Relaxed structures from a DFT study of F on O's site in amorphous Ga-Zn oxide (Ga:Zn = 5:1)

They can include metastable forms and reference structures, such as a clean host or a free molecule. Learned potentials proposed many of the starting structures, and made any amorphous part.

A periodic cell (FGa60O101Zn12, charge +1), relaxed in r2SCAN:
174
Lattice="12.78 0 0 0 12.78 0 0 0 12.78" pbc="T T T"
O 12.118 0.096 0.067
Zn 9.411 3.866 0.122
O 12.118 5.452 0.182
Ga 1.01 6.236 0.284
Ga 9.958 8.718 0.267
O 6.79 5.195 0.445
O 1.768 4.558 0.472
O 10.777 10.406 0.644
O 4.968 2.212 0.742
Ga 12.733 3.662 0.749
Ga 7.185 9.25 0.655
O 8.236 2.399 0.807
O 8.371 7.811 0.817
O 10.975 2.72 0.903
O 0.686 9.511 0.91
O 2.274 12.56 0.97
Zn 4.88 4.275 1.278
Ga 7.985 6.146 1.437
Ga 8.058 12.353 1.374
Ga 0.578 0.12 1.517
Zn 4.062 0.513 1.532
O 9.575 5.27 1.485
Ga 6.585 2.199 1.612
Ga 4.567 7.511 1.56
O 10.994 8.22 1.804
O 7.805 10.594 1.84
O 1.281 6.779 2.019
O 6.11 8.376 2.059
O 9.539 0.275 2.223
Ga 9.666 2.154 2.22
O 4.31 5.875 2.236
O 3.347 8.798 2.204
O 6.728 0.5 2.279
O 0.826 1.833 2.32
Zn 10.807 6.425 2.297
Ga 1.511 8.62 2.253
Ga 11.702 9.961 2.276
O 12.654 4.34 2.582
O 12.362 11.879 2.686
O 6.025 3.488 2.791
O 4.537 11.928 2.962
Ga 1.426 5.305 3.147
O 7.311 6.195 3.164
O 3.866 1.764 3.257
O 8.714 3.336 3.385
Ga 12.442 2.741 3.54
O 0.295 9.203 3.482
Ga 8.539 10.391 3.511
O 10.339 10.614 3.522
Ga 10.809 12.49 3.573
O 10.922 1.802 3.711
Ga 2.156 1.913 3.752
O 2.777 4.278 3.845
Ga 6.742 7.903 3.804
Ga 7.116 4.529 3.902
Ga 5.979 12.692 3.947
Ga 3.869 9.016 4.001
O 8.446 8.656 4.09
Zn 4.207 5.729 4.206
O 10.676 6.553 4.289
Ga 3.334 11.97 4.344
Ga 4.919 2.75 4.434
O 7.498 11.642 4.449
O 5.563 9.339 4.541
O 1.823 0.235 4.562
O 3.257 7.389 4.602
O 2.693 10.268 4.654
O 6.408 1.606 4.8
O 0.928 2.761 4.882
O 0.853 5.621 4.903
Ga 9.378 3.485 5.048
O 5.498 4.466 5.008
Ga 9.845 7.999 5.13
Ga 0.941 9.781 5.091
Ga 11.918 5.777 5.321
F 11.162 4.004 5.366
O 10.42 12.448 5.434
O 8.173 4.8 5.509
O 6.3 7.21 5.515
O 4.629 12.573 5.511
Ga 2.078 4.157 5.701
O 0.131 11.166 5.904
O 3.635 2.588 5.956
O 11.247 8.871 5.962
Ga 0.857 0.032 6.191
O 9.08 2.155 6.219
O 1.158 8.288 6.199
Ga 7.615 11.395 6.261
Ga 2.723 7.219 6.44
Ga 5.656 8.836 6.415
Zn 10.966 10.799 6.426
Ga 7.26 1.626 6.46
O 3.276 5.446 6.477
Ga 7.471 6.192 6.514
O 8.934 7.371 6.649
O 8.978 10.237 6.583
Ga 10.477 0.998 6.65
Ga 3.929 0.939 6.806
O 12.348 1.295 6.84
Zn 4.972 4.407 7.001
O 6.123 10.572 6.97
O 11.869 6.24 7.091
O 3.979 8.46 7.094
Ga 12.401 8.03 7.151
O 7.319 0.037 7.345
O 2.29 0.11 7.334
O 6.222 2.752 7.375
O 1.284 4.031 7.403
Ga 8.485 8.866 7.705
O 6.313 5.687 7.869
Ga 0.054 2.717 7.958
O 6.75 8.35 8.001
O 11.722 11.364 8.306
O 4.58 0.321 8.443
O 9.936 0.901 8.401
O 11.216 3.56 8.417
Ga 5.792 11.652 8.467
Ga 11.183 5.382 8.579
O 2.056 7.466 8.591
Ga 3.268 9.036 8.729
O 1.85 10.321 8.666
Ga 2.573 3.752 8.829
O 4.396 3.76 8.874
O 12.154 8.57 8.857
Ga 2.905 11.981 8.93
Ga 5.925 7.085 9.028
O 1.414 2.312 9.131
O 9.659 6.323 9.075
Ga 6.17 2.994 9.176
Ga 0.108 10.254 9.168
O 4.284 10.658 9.198
Zn 9.633 2.621 9.321
O 9.162 9.388 9.296
O 7.979 3.718 9.376
Ga 11.026 12.638 9.403
O 4.529 8.004 9.85
Zn 10.486 8.126 9.79
Ga 1.267 6.537 9.915
O 12.259 5.914 10.008
O 6.964 11.418 9.99
Ga 8.391 5.358 10.051
O 2.147 4.94 10.227
O 12.191 0.916 10.313
O 6.824 6.325 10.501
Ga 8.617 10.646 10.541
O 2.077 12.564 10.478
O 6.309 1.954 10.662
Ga 1.268 1.452 10.759
O 10.174 11.7 10.78
O 12.753 10.318 11.051
O 9.763 2.068 11.21
O 2.862 2.311 11.382
O 9.624 5.002 11.386
Ga 11.126 6.026 11.547
Ga 4.505 8.927 11.469
Zn 7.948 1.569 11.626
Zn 4.665 1.7 11.632
O 1.299 7.379 11.65
O 10.806 7.814 11.647
O 2.903 9.801 11.674
Ga 6.146 11.691 11.671
Ga 2.771 4.071 11.768
Ga 5.723 5.899 11.941
Ga 11.406 1.631 11.955
O 0.214 2.622 12.014
Ga 1.179 9.249 11.981
O 4.471 4.599 12.092
O 8.527 9.703 12.077
Ga 11.494 11.325 12.067
Zn 2.862 11.771 12.077
O 4.653 12.556 12.158
O 5.832 9.933 12.277
O 7.649 12.541 12.385
O 4.74 7.402 12.507

A periodic cell (FGa60O101Zn12, charge +1), relaxed in HSE06:
174
Lattice="12.78 0 0 0 12.78 0 0 0 12.78" pbc="T T T"
O 12.113 0.093 0.071
Zn 9.409 3.891 0.154
O 12.113 5.461 0.161
Ga 1 6.244 0.278
Ga 9.954 8.729 0.26
O 1.755 4.57 0.433
O 6.784 5.213 0.443
O 10.796 10.402 0.625
Ga 12.715 3.686 0.711
Ga 7.184 9.264 0.66
O 4.977 2.211 0.75
O 8.234 2.406 0.811
O 8.364 7.827 0.817
O 10.966 2.73 0.895
O 0.695 9.49 0.903
O 2.276 12.545 0.965
Zn 4.886 4.274 1.274
Ga 7.963 6.168 1.437
Ga 8.058 12.359 1.376
Ga 0.584 0.102 1.511
Zn 4.045 0.527 1.543
O 9.554 5.301 1.501
Ga 6.589 2.198 1.624
Ga 4.574 7.513 1.557
O 10.983 8.239 1.801
O 7.805 10.602 1.843
O 1.274 6.768 2.016
O 6.109 8.382 2.064
O 9.536 0.28 2.219
Ga 9.669 2.153 2.219
O 4.321 5.88 2.226
O 3.34 8.774 2.216
O 6.737 0.503 2.289
O 0.852 1.779 2.347
Zn 10.751 6.469 2.334
Ga 1.505 8.607 2.25
Ga 11.698 9.97 2.272
O 12.677 4.301 2.549
O 12.358 11.868 2.676
O 6.032 3.487 2.795
O 4.535 11.947 2.972
Ga 1.406 5.292 3.138
O 7.298 6.204 3.164
O 3.86 1.781 3.266
O 8.719 3.335 3.385
Ga 12.461 2.713 3.509
O 0.3 9.209 3.475
Ga 8.539 10.395 3.509
O 10.332 10.624 3.508
Ga 10.811 12.493 3.562
O 10.936 1.791 3.688
Ga 2.157 1.88 3.78
Ga 6.742 7.914 3.809
O 2.766 4.303 3.854
Ga 7.106 4.538 3.898
Ga 5.982 12.692 3.949
Ga 3.863 8.999 4.005
O 8.444 8.665 4.1
Zn 4.196 5.72 4.19
O 10.661 6.57 4.313
Ga 4.919 2.743 4.45
Ga 3.345 11.952 4.358
O 5.55 9.332 4.546
O 7.493 11.633 4.453
O 1.841 0.217 4.597
O 3.266 7.381 4.618
O 2.694 10.257 4.647
O 6.403 1.597 4.809
O 0.93 2.766 4.866
O 0.818 5.607 4.885
O 5.489 4.463 5.003
Ga 9.356 3.489 5.051
Ga 0.946 9.771 5.087
Ga 9.829 8.011 5.157
Ga 11.898 5.776 5.331
F 11.133 4.014 5.367
O 10.446 12.45 5.427
O 8.159 4.806 5.502
O 6.308 7.223 5.517
O 4.635 12.559 5.518
Ga 2.058 4.175 5.688
O 0.149 11.148 5.918
O 3.646 2.568 5.959
O 11.242 8.87 5.971
Ga 0.863 0.012 6.214
O 9.082 2.143 6.202
O 1.155 8.277 6.194
Ga 7.612 11.388 6.26
Ga 2.727 7.22 6.448
Ga 5.649 8.835 6.418
Zn 10.973 10.801 6.431
Ga 7.263 1.617 6.463
O 3.252 5.444 6.493
Ga 7.46 6.195 6.515
Ga 10.487 0.999 6.638
O 8.973 10.232 6.588
O 8.921 7.372 6.666
Ga 3.93 0.922 6.805
O 12.358 1.291 6.837
Zn 4.964 4.401 6.998
O 6.134 10.56 6.981
O 11.867 6.246 7.094
Ga 12.402 8.034 7.15
O 3.976 8.463 7.098
O 7.327 0.029 7.338
O 2.295 0.106 7.35
O 6.246 2.756 7.377
O 1.285 4.013 7.39
Ga 8.467 8.872 7.711
O 6.3 5.694 7.862
Ga 0.056 2.713 7.951
O 6.741 8.344 8.001
O 11.732 11.37 8.31
O 4.589 0.305 8.435
O 9.957 0.907 8.387
O 11.23 3.567 8.417
Ga 5.793 11.641 8.472
Ga 11.196 5.383 8.584
O 2.057 7.476 8.6
Ga 3.27 9.037 8.732
O 1.856 10.322 8.679
Ga 2.572 3.752 8.813
O 12.151 8.585 8.846
O 4.392 3.74 8.86
Ga 2.914 11.978 8.936
Ga 5.925 7.083 9.03
O 1.404 2.326 9.134
O 9.674 6.311 9.092
Ga 6.177 2.998 9.172
Ga 0.114 10.258 9.168
O 4.286 10.653 9.198
Zn 9.642 2.622 9.319
O 9.146 9.38 9.301
O 7.987 3.724 9.372
Ga 11.029 12.643 9.401
Zn 10.488 8.131 9.781
Ga 1.275 6.539 9.919
O 4.536 8.007 9.852
O 12.265 5.923 10.008
O 6.968 11.417 9.994
Ga 8.396 5.353 10.058
O 2.159 4.946 10.206
O 12.202 0.894 10.324
O 6.82 6.31 10.494
Ga 8.62 10.645 10.541
O 2.093 12.575 10.476
O 6.313 1.978 10.664
Ga 1.274 1.455 10.752
O 10.181 11.69 10.766
O 12.765 10.32 11.049
O 9.772 2.04 11.195
O 2.863 2.321 11.376
O 9.622 4.998 11.396
Ga 11.116 6.032 11.534
Ga 4.512 8.929 11.469
Zn 7.952 1.574 11.631
Zn 4.67 1.706 11.638
O 1.299 7.382 11.648
O 10.784 7.812 11.642
Ga 2.773 4.08 11.75
O 2.911 9.797 11.677
Ga 6.155 11.692 11.673
Ga 5.718 5.903 11.938
Ga 11.406 1.623 11.953
O 0.21 2.611 12.015
Ga 1.188 9.251 11.977
O 4.466 4.611 12.09
O 8.527 9.718 12.083
Ga 11.502 11.329 12.055
Zn 2.88 11.774 12.071
O 4.665 12.559 12.145
O 5.838 9.935 12.272
O 7.646 12.546 12.393
O 4.753 7.41 12.508

A periodic cell (FGa60O101Zn12, charge -1), relaxed in r2SCAN:
174
Lattice="12.78 0 0 0 12.78 0 0 0 12.78" pbc="T T T"
O 12.184 0.109 0.033
O 12.076 5.475 0.097
Zn 9.421 3.897 0.213
Ga 9.975 8.741 0.246
Ga 0.956 6.266 0.253
O 1.732 4.599 0.402
O 6.757 5.2 0.447
O 10.809 10.436 0.614
O 4.979 2.208 0.742
Ga 12.686 3.723 0.672
Ga 7.194 9.252 0.656
O 8.235 2.402 0.81
O 8.37 7.806 0.766
O 10.965 2.715 0.895
O 0.711 9.504 0.866
O 2.294 12.539 0.981
Zn 4.885 4.255 1.269
Ga 7.94 6.169 1.438
Ga 8.072 12.361 1.365
Ga 0.603 0.13 1.525
Zn 4.026 0.569 1.567
Ga 6.595 2.185 1.62
O 9.535 5.309 1.554
Ga 4.593 7.512 1.593
O 10.962 8.274 1.809
O 7.825 10.596 1.824
O 1.21 6.798 2.005
O 6.135 8.381 2.077
O 9.537 0.281 2.22
O 4.294 5.858 2.206
Ga 1.505 8.631 2.234
O 6.724 0.481 2.275
Ga 9.669 2.165 2.28
O 3.345 8.756 2.272
Ga 11.694 9.993 2.272
O 0.902 1.795 2.364
Zn 10.7 6.513 2.386
O 12.624 4.307 2.51
O 12.371 11.873 2.665
O 6.049 3.48 2.786
O 4.512 11.964 2.962
O 7.23 6.183 3.145
O 3.856 1.85 3.249
Ga 1.244 5.375 3.207
Ga 12.471 2.722 3.485
O 8.795 3.325 3.464
O 0.303 9.236 3.461
Ga 8.543 10.385 3.502
O 10.337 10.639 3.512
Ga 10.827 12.507 3.575
O 11.003 1.722 3.664
Ga 2.178 1.927 3.857
O 2.632 4.379 3.897
Ga 7.166 4.48 3.877
Ga 6.762 7.867 3.869
Ga 5.976 12.684 3.954
O 8.461 8.658 4.085
Ga 3.833 8.933 4.089
Zn 4.154 5.666 4.153
O 10.677 6.63 4.309
O 7.486 11.617 4.434
Ga 3.329 11.919 4.36
Ga 4.93 2.728 4.489
O 1.855 0.23 4.614
O 5.54 9.26 4.576
O 3.243 7.308 4.681
O 2.676 10.228 4.683
O 6.412 1.591 4.801
O 0.88 2.76 4.906
O 0.553 5.565 4.929
O 5.443 4.464 4.997
Ga 9.647 3.749 5.114
Ga 0.9 9.747 5.114
Ga 9.869 8.038 5.158
Ga 11.524 5.322 5.336
O 8.11 4.795 5.421
O 10.439 12.463 5.441
O 4.651 12.498 5.508
O 6.483 7.234 5.638
Ga 1.856 4.302 5.705
O 11.293 8.933 5.922
O 0.149 11.175 5.911
O 3.664 2.49 5.957
O 9.161 2.238 6.114
Ga 0.868 0.034 6.234
O 1.165 8.266 6.218
Ga 7.648 11.435 6.252
Ga 7.371 1.718 6.411
Zn 10.978 10.829 6.449
Ga 2.724 7.201 6.547
Ga 5.737 8.803 6.469
Ga 10.485 1.06 6.617
O 3.185 5.399 6.588
Ga 7.671 6.103 6.62
O 8.992 10.258 6.58
O 9.019 7.437 6.727
Ga 3.962 0.876 6.801
O 12.366 1.287 6.898
Zn 5.016 4.435 6.985
O 11.756 6.162 7.031
Ga 12.348 7.898 7.043
O 6.168 10.578 6.968
O 4.034 8.441 7.121
O 7.354 0.103 7.282
O 2.324 0.052 7.351
O 6.327 2.814 7.373
O 1.204 4.02 7.427
F 9.323 4.85 7.525
Ga 8.518 8.912 7.753
O 6.359 5.708 7.901
Ga 0.038 2.693 8.079
O 6.787 8.435 8.13
O 11.745 11.379 8.305
O 4.617 0.293 8.444
O 9.931 0.918 8.371
Ga 10.925 5.372 8.478
Ga 5.818 11.629 8.473
O 11.271 3.529 8.615
O 2.105 7.43 8.584
Ga 2.592 3.787 8.737
Ga 3.303 9.016 8.749
O 1.889 10.296 8.687
O 4.416 3.748 8.841
O 12.185 8.545 8.755
Ga 2.932 11.961 8.952
O 1.512 2.285 9.116
Ga 5.963 7.099 9.05
Ga 0.123 10.216 9.095
Ga 6.176 2.978 9.181
O 4.319 10.641 9.221
Zn 9.617 2.656 9.315
O 9.262 9.515 9.286
O 9.662 6.489 9.374
Ga 11.037 12.674 9.375
O 7.921 3.696 9.598
Ga 1.191 6.499 9.847
Zn 10.566 8.232 9.815
O 12.201 5.916 9.902
O 4.538 7.989 9.875
O 6.991 11.435 9.987
Ga 8.369 5.38 10.134
O 2.145 4.934 10.168
O 12.231 0.936 10.272
O 2.105 12.557 10.491
O 6.274 1.867 10.635
O 6.803 6.358 10.554
Ga 8.656 10.704 10.557
Ga 1.295 1.455 10.751
O 10.213 11.751 10.784
O 12.762 10.299 10.995
O 9.767 1.991 11.178
Ga 11.087 6.051 11.429
O 2.846 2.3 11.459
O 9.601 4.984 11.464
Ga 4.517 8.929 11.48
Zn 7.939 1.607 11.613
Zn 4.65 1.689 11.636
O 1.287 7.37 11.591
Ga 2.742 4.087 11.725
O 10.893 7.862 11.671
O 2.912 9.793 11.677
Ga 6.16 11.704 11.662
Ga 11.406 1.632 11.933
Ga 1.178 9.227 11.931
O 0.199 2.64 11.981
Ga 5.68 5.905 11.951
Ga 11.549 11.337 12.039
O 4.452 4.587 12.069
O 8.545 9.726 12.07
Zn 2.875 11.755 12.095
O 4.658 12.542 12.148
O 5.85 9.938 12.272
O 7.66 12.548 12.377
O 4.721 7.414 12.536

A periodic cell (FGa60O101Zn12, charge -1), relaxed in HSE06:
174
Lattice="12.78 0 0 0 12.78 0 0 0 12.78" pbc="T T T"
O 12.168 0.101 0.047
O 12.07 5.472 0.073
Zn 9.419 3.92 0.245
Ga 0.941 6.267 0.244
Ga 9.974 8.743 0.242
O 1.717 4.606 0.376
O 6.752 5.223 0.447
Ga 12.673 3.731 0.649
O 10.825 10.426 0.599
Ga 7.194 9.264 0.663
O 4.981 2.203 0.751
O 8.23 2.409 0.813
O 8.366 7.823 0.777
O 10.955 2.722 0.891
O 0.72 9.492 0.861
O 2.291 12.543 0.977
Zn 4.895 4.264 1.273
Ga 7.923 6.19 1.443
Ga 8.069 12.367 1.371
Ga 0.601 0.123 1.524
Zn 4.004 0.593 1.585
Ga 6.595 2.183 1.628
O 9.517 5.337 1.569
Ga 4.594 7.515 1.59
O 10.96 8.284 1.804
O 7.82 10.605 1.83
O 1.202 6.791 1.996
O 6.131 8.387 2.082
O 9.532 0.287 2.222
O 4.299 5.868 2.206
Ga 1.5 8.621 2.229
O 6.732 0.486 2.285
Ga 9.667 2.167 2.281
O 3.337 8.743 2.271
Ga 11.689 9.997 2.269
O 0.908 1.765 2.389
Zn 10.667 6.544 2.412
O 12.638 4.285 2.488
O 12.367 11.869 2.661
O 6.056 3.482 2.783
O 4.509 11.988 2.973
Ga 1.23 5.367 3.192
O 7.22 6.193 3.15
O 3.843 1.87 3.264
Ga 12.476 2.715 3.473
O 8.794 3.329 3.461
O 0.309 9.243 3.455
Ga 8.541 10.39 3.502
O 10.329 10.649 3.497
O 11.006 1.723 3.649
Ga 10.828 12.51 3.566
Ga 2.171 1.916 3.878
O 2.618 4.398 3.899
Ga 7.159 4.486 3.874
Ga 6.76 7.88 3.87
Ga 5.982 12.685 3.958
O 8.456 8.669 4.097
Ga 3.834 8.938 4.078
Zn 4.142 5.665 4.151
O 10.655 6.643 4.328
O 7.482 11.611 4.44
Ga 3.337 11.92 4.373
Ga 4.928 2.719 4.508
O 1.868 0.229 4.644
O 5.533 9.264 4.578
O 3.255 7.322 4.684
O 2.679 10.232 4.668
O 6.409 1.586 4.804
O 0.878 2.776 4.897
O 0.532 5.566 4.906
O 5.435 4.457 4.991
Ga 9.634 3.752 5.114
Ga 0.911 9.747 5.106
Ga 9.852 8.044 5.181
Ga 11.512 5.332 5.336
O 8.097 4.798 5.42
O 10.465 12.464 5.434
O 4.66 12.487 5.515
O 6.474 7.249 5.632
Ga 1.837 4.33 5.693
O 11.279 8.931 5.933
O 0.167 11.162 5.923
O 3.686 2.467 5.974
O 9.167 2.23 6.101
O 1.163 8.266 6.211
Ga 0.876 0.018 6.255
Ga 7.645 11.435 6.256
Ga 7.378 1.716 6.407
Ga 2.727 7.212 6.537
Ga 5.723 8.807 6.466
Zn 10.985 10.829 6.452
Ga 10.495 1.059 6.606
O 3.17 5.413 6.57
Ga 7.646 6.111 6.605
O 8.985 10.259 6.589
O 8.994 7.439 6.737
Ga 3.972 0.855 6.809
O 12.378 1.286 6.889
Zn 5.005 4.423 6.981
O 11.769 6.167 7.028
Ga 12.349 7.904 7.04
O 6.177 10.572 6.983
O 4.026 8.449 7.123
O 7.377 0.106 7.272
O 2.332 0.042 7.366
O 6.339 2.808 7.374
O 1.225 4.004 7.417
F 9.366 4.846 7.497
Ga 8.496 8.918 7.753
O 6.344 5.715 7.886
Ga 0.048 2.694 8.059
O 6.772 8.427 8.123
O 11.753 11.381 8.309
O 4.625 0.265 8.446
O 9.957 0.922 8.36
Ga 10.944 5.364 8.47
Ga 5.811 11.6 8.491
O 11.295 3.528 8.62
O 2.102 7.438 8.589
Ga 2.594 3.773 8.74
O 12.179 8.556 8.745
O 1.891 10.293 8.704
O 4.415 3.734 8.831
Ga 3.298 9.008 8.753
Ga 5.96 7.093 9.048
Ga 2.936 11.951 8.963
O 1.499 2.29 9.119
Ga 0.125 10.216 9.099
Ga 6.189 2.981 9.174
O 4.314 10.625 9.231
Zn 9.636 2.652 9.315
O 9.238 9.488 9.294
O 9.681 6.457 9.385
Ga 11.042 12.674 9.376
O 7.935 3.699 9.574
Ga 1.2 6.497 9.85
Zn 10.565 8.219 9.802
O 12.21 5.922 9.899
O 4.542 7.986 9.878
O 6.995 11.426 9.993
Ga 8.374 5.368 10.14
O 2.156 4.934 10.158
O 12.24 0.904 10.295
O 6.798 6.336 10.542
O 2.119 12.564 10.495
O 6.282 1.9 10.641
Ga 8.659 10.691 10.557
Ga 1.299 1.454 10.749
O 10.219 11.731 10.769
O 12.77 10.297 10.996
O 9.777 1.962 11.166
O 2.851 2.312 11.44
Ga 11.075 6.046 11.41
O 9.594 4.976 11.473
Ga 4.521 8.931 11.477
Zn 7.946 1.608 11.62
Zn 4.657 1.69 11.641
O 1.283 7.371 11.59
Ga 2.746 4.092 11.719
O 10.867 7.851 11.663
O 2.918 9.789 11.685
Ga 6.17 11.701 11.668
Ga 11.406 1.621 11.937
Ga 5.677 5.911 11.948
Ga 1.187 9.227 11.929
O 0.2 2.618 11.993
Ga 11.553 11.337 12.03
O 4.446 4.602 12.078
O 8.545 9.736 12.08
Zn 2.891 11.758 12.097
O 4.669 12.541 12.124
O 5.856 9.936 12.268
O 7.657 12.552 12.387
O 4.734 7.423 12.535
